Relaxed structures: Pm-3m YPt3(100) on Fm-3m ThSe(100)

1 cell of YPt3(100) on 1 of ThSe(100), with [001] along [011]; the film is strained by +2.5% and +2.5% in the plane and −2.5% along its normal. The learned potential PET-MAD placed the film on the substrate, for up to three pairs of terminations. DFT then relaxed up to 6 Å on each side of the interface, with the rest of the substrate held and the rest of the film rigid, and the same atoms of each slab alone.

The interface (9 Pt, 4 Se, 4 Th and 3 Y atoms), relaxed in r2SCAN+rVV10:
20
Lattice="4.1905 0 0 0 4.1905 0 0 0 35.84" pbc="T T F"
Se 0.02 4.12 6.742
Th 2.115 2.022 7.349
Th 0.011 4.158 9.837
Se 2.107 2.063 10.203
Th 2.08 2.094 13.029
Se 4.176 4.188 13.08
Se 2.069 2.086 15.87
Th 4.162 4.181 17.126
Pt 4.158 2.085 19.083
Pt 2.064 4.18 19.083
Y 2.062 2.085 21.143
Pt 4.157 4.18 21.195
Pt 4.156 2.085 23.144
Pt 2.062 4.18 23.144
Y 2.06 2.084 25.133
Pt 4.157 4.181 25.116
Pt 4.156 2.086 27.149
Pt 2.063 4.181 27.147
Pt 4.156 4.18 28.959
Y 2.059 2.086 29.238

The strained slab of Pm-3m YPt3(100) alone (9 Pt and 3 Y atoms), relaxed in r2SCAN+rVV10:
12
Lattice="4.1905 0 0 0 4.1905 0 0 0 23.04" pbc="T T F"
Pt 4.144 2.083 6.574
Pt 2.048 4.178 6.574
Y 2.048 2.083 8.405
Pt 4.144 4.178 8.463
Pt 4.144 2.083 10.414
Pt 2.049 4.178 10.414
Y 2.048 2.082 12.397
Pt 4.145 4.179 12.379
Pt 4.143 2.084 14.412
Pt 2.051 4.179 14.411
Pt 4.144 4.178 16.223
Y 2.047 2.084 16.501
